Relaxed structures: Pnma SnSe(100) on I41/amd NbBO4(110)

4 cells of SnSe(100) on 3 of NbBO4(110), with [001] along [1-10]; the film is strained by +0.0% and −4.6% in the plane and +1.5% along its normal. The learned potential PET-MAD placed the film on the substrate, for up to three pairs of terminations. DFT then relaxed up to 6 Å on each side of the interface, with the rest of the substrate held and the rest of the film rigid, and the same atoms of each slab alone.

The interface (24 B, 24 Nb, 96 O, 32 Se and 32 Sn atoms), relaxed in r2SCAN+rVV10:
208
Lattice="-7.4594 4.6517 0 -0.6216 -9.3035 0 0 0 53.76" pbc="T T F"
O -1.902 -8.26 6.608
O -1.602 -5.699 6.598
O -4.181 -3.608 6.608
O -3.882 -1.047 6.598
O -6.461 1.044 6.608
O -6.161 3.604 6.598
B -1.761 -6.979 7.352
B -4.04 -2.328 7.352
B -6.319 2.324 7.352
Nb -5.492 -4.651 7.576
Nb -0.312 -4.651 7.576
Nb -2.591 0.001 7.576
O -2.998 -7.244 8.214
O -0.536 -6.702 8.231
O -5.278 -2.592 8.214
O -2.815 -2.051 8.231
O -7.557 2.059 8.214
O -5.095 2.601 8.231
O -4.096 -5.02 8.938
O -6.89 -4.279 8.931
O -1.71 -4.279 8.931
O -6.375 -0.368 8.938
O -1.195 -0.368 8.938
O -3.989 0.373 8.931
Nb -4.352 -6.976 9.689
B -2.901 -4.651 9.724
Nb -6.631 -2.324 9.689
Nb -1.451 -2.324 9.689
B -5.181 0.001 9.724
B -0.001 0.001 9.724
O -0.772 -8.083 10.496
O -2.745 -5.873 10.491
O -3.052 -3.432 10.496
O -5.024 -1.221 10.491
O -5.331 1.22 10.496
O -7.304 3.431 10.491
O -5.334 -5.877 11.108
O -5.647 -3.426 11.108
O -0.467 -3.426 11.108
O -7.613 -1.225 11.108
O -2.433 -1.225 11.108
O -2.746 1.226 11.108
Nb -1.761 -6.978 11.893
B -5.491 -4.652 11.893
B -0.311 -4.652 11.893
Nb -4.04 -2.326 11.893
B -2.59 0 11.893
Nb -6.32 2.326 11.893
O -6.665 -5.049 12.679
O -1.485 -5.049 12.679
O -4.317 -4.254 12.679
O -3.764 -0.397 12.679
O -6.596 0.398 12.679
O -1.416 0.398 12.679
O -3.178 -6.58 13.305
O -7.804 -2.723 13.305
O -2.624 -2.723 13.305
O -5.457 -1.928 13.305
O -0.277 -1.928 13.305
O -4.904 1.928 13.305
Nb -2.901 -4.652 14.091
B -6.631 -2.326 14.091
B -1.45 -2.326 14.091
Nb -5.18 0 14.091
Nb 0 0 14.091
B -3.73 2.326 14.091
O -4.511 -5.749 14.876
O -6.471 -3.555 14.876
O -1.291 -3.555 14.876
O -6.79 -1.097 14.876
O -1.61 -1.097 14.876
O -3.57 1.097 14.876
O -1.602 -8.207 15.503
O -1.921 -5.749 15.503
O -3.881 -3.555 15.503
O -4.2 -1.097 15.503
O -6.16 1.097 15.503
O -6.479 3.555 15.503
B -1.761 -6.978 16.288
Nb -5.491 -4.652 16.288
Nb -0.311 -4.652 16.288
B -4.04 -2.326 16.288
Nb -2.59 0 16.288
B -6.32 2.326 16.288
O -2.935 -7.375 17.074
O -0.587 -6.58 17.074
O -5.214 -2.723 17.074
O -2.867 -1.928 17.074
O -7.494 1.928 17.074
O -5.146 2.723 17.074
O -4.075 -5.049 17.701
O -6.907 -4.254 17.701
O -1.727 -4.254 17.701
O -6.354 -0.397 17.701
O -1.174 -0.397 17.701
O -4.006 0.398 17.701
B -2.901 -4.652 18.486
Nb -6.631 -2.326 18.486
Nb -1.45 -2.326 18.486
B -5.18 0 18.486
B 0 0 18.486
Nb -3.73 2.326 18.486
O -0.776 -8.077 19.279
O -2.748 -5.877 19.281
O -3.056 -3.426 19.279
O -5.027 -1.224 19.281
O -5.336 1.226 19.28
O -7.307 3.427 19.28
O -5.338 -5.875 19.899
O -5.648 -3.427 19.9
O -0.47 -3.426 19.904
O -7.617 -1.223 19.901
O -2.439 -1.222 19.899
O -2.748 1.225 19.902
Nb -1.763 -6.98 20.69
B -5.493 -4.651 20.666
B -0.315 -4.652 20.665
Nb -4.041 -2.325 20.688
B -2.591 0.001 20.668
Nb -6.321 2.329 20.691
O -6.681 -5.033 21.457
O -1.499 -5.036 21.461
O -4.303 -4.271 21.455
O -3.779 -0.38 21.464
O -6.586 0.383 21.459
O -1.399 0.381 21.452
O -3.117 -6.696 22.177
O -7.863 -2.619 22.17
O -2.685 -2.612 22.161
O -5.4 -2.037 22.166
O -0.217 -2.033 22.18
O -4.961 2.039 22.165
Nb -2.902 -4.65 22.804
Nb -5.193 -0.002 22.803
Nb -0.001 0.001 22.811
B -4.359 -6.97 23.02
B -6.632 -2.332 23.015
B -1.461 -2.314 23.02
O -4.228 -5.684 23.765
O -6.748 -3.612 23.771
O -1.583 -3.591 23.774
O -6.512 -1.051 23.77
O -1.351 -1.022 23.761
O -3.878 1.049 23.786
Sn -5.685 -2.529 26.574
Sn -7.211 3.285 26.587
Sn -1.916 -4.828 26.66
Sn -3.459 1.008 26.691
Se -0.895 -7.915 26.853
Se -2.419 -2.09 26.9
Se -6.177 0.246 26.864
Se -4.627 -5.559 26.97
Se -5.403 -2.65 29.31
Se -6.952 3.15 29.3
Se -1.644 -4.998 29.355
Se -3.213 0.823 29.425
Sn -1.159 -7.736 29.591
Sn -2.73 -1.912 29.614
Sn -6.433 0.416 29.582
Sn -4.916 -5.377 29.65
Sn -3.077 -4.09 32.406
Sn -6.807 -1.764 32.406
Sn -0.901 -0.601 32.406
Sn -4.631 1.725 32.406
Se -2.623 -6.809 32.749
Se -6.352 -4.483 32.749
Se -0.447 -3.32 32.749
Se -4.177 -0.994 32.749
Se -3.398 -3.904 35.152
Se -7.128 -1.578 35.152
Se -1.222 -0.416 35.152
Se -4.952 1.91 35.152
Sn -2.302 -7.003 35.494
Sn -6.031 -4.677 35.494
Sn -3.856 -1.188 35.494
Sn -7.586 1.138 35.494
Sn -2.049 -4.751 38.236
Sn -5.778 -2.425 38.236
Sn -3.603 1.064 38.236
Sn -7.332 3.39 38.236
Se -0.946 -7.839 38.579
Se -4.676 -5.513 38.579
Se -2.5 -2.024 38.579
Se -6.23 0.302 38.579
Se -1.724 -4.93 40.982
Se -5.453 -2.604 40.982
Se -3.278 0.885 40.982
Se -7.007 3.211 40.982
Sn -1.271 -7.651 41.325
Sn -5.001 -5.325 41.325
Sn -2.825 -1.837 41.325
Sn -6.555 0.489 41.325
Sn -3.162 -4.049 44.121
Sn -6.892 -1.723 44.121
Sn -0.987 -0.56 44.121
Sn -4.716 1.766 44.121
Se -2.677 -6.77 44.416
Se -6.406 -4.444 44.416
Se -0.501 -3.281 44.416
Se -4.231 -0.955 44.416
Se -3.443 -3.864 46.835
Se -7.173 -1.538 46.835
Se -1.267 -0.375 46.835
Se -4.997 1.951 46.835
Sn -2.391 -6.946 47.131
Sn -6.121 -4.62 47.131
Sn -3.945 -1.131 47.131
Sn -7.675 1.195 47.131

The strained slab of Pnma SnSe(100) alone (32 Se and 32 Sn atoms), relaxed in r2SCAN+rVV10:
64
Lattice="-7.4594 4.6517 0 -0.6216 -9.3035 0 0 0 33.6" pbc="T T F"
Sn -1.918 -4.829 6.549
Sn -5.648 -2.503 6.549
Sn -3.473 0.986 6.549
Sn -7.202 3.312 6.549
Se -0.865 -7.905 6.849
Se -4.595 -5.579 6.849
Se -2.419 -2.09 6.849
Se -6.149 0.236 6.849
Se -1.639 -4.996 9.246
Se -5.368 -2.67 9.245
Se -3.193 0.819 9.245
Se -6.922 3.145 9.246
Sn -1.151 -7.727 9.56
Sn -4.88 -5.401 9.56
Sn -2.705 -1.912 9.56
Sn -6.434 0.413 9.56
Sn -3.039 -4.094 12.342
Sn -6.768 -1.768 12.342
Sn -0.863 -0.605 12.342
Sn -4.593 1.721 12.342
Se -2.584 -6.813 12.684
Se -6.314 -4.487 12.684
Se -0.408 -3.324 12.684
Se -4.138 -0.998 12.684
Se -3.359 -3.908 15.088
Se -7.089 -1.583 15.088
Se -1.184 -0.42 15.088
Se -4.913 1.906 15.088
Sn -2.263 -7.007 15.43
Sn -5.993 -4.681 15.43
Sn -3.817 -1.192 15.43
Sn -7.547 1.134 15.43
Sn -2.01 -4.755 18.172
Sn -5.74 -2.429 18.172
Sn -3.564 1.06 18.172
Sn -7.294 3.386 18.172
Se -0.907 -7.843 18.515
Se -4.637 -5.517 18.515
Se -2.462 -2.028 18.515
Se -6.191 0.298 18.515
Se -1.685 -4.934 20.917
Se -5.415 -2.608 20.917
Se -3.239 0.88 20.917
Se -6.969 3.206 20.917
Sn -1.233 -7.655 21.261
Sn -4.963 -5.329 21.261
Sn -2.787 -1.841 21.261
Sn -6.517 0.485 21.261
Sn -3.124 -4.053 24.056
Sn -6.854 -1.727 24.056
Sn -0.948 -0.564 24.056
Sn -4.678 1.762 24.056
Se -2.638 -6.774 24.351
Se -6.368 -4.448 24.351
Se -0.463 -3.285 24.351
Se -4.192 -0.959 24.351
Se -3.404 -3.868 26.771
Se -7.134 -1.542 26.771
Se -1.229 -0.379 26.771
Se -4.958 1.947 26.771
Sn -2.353 -6.95 27.067
Sn -6.082 -4.624 27.067
Sn -3.907 -1.135 27.067
Sn -7.636 1.19 27.067
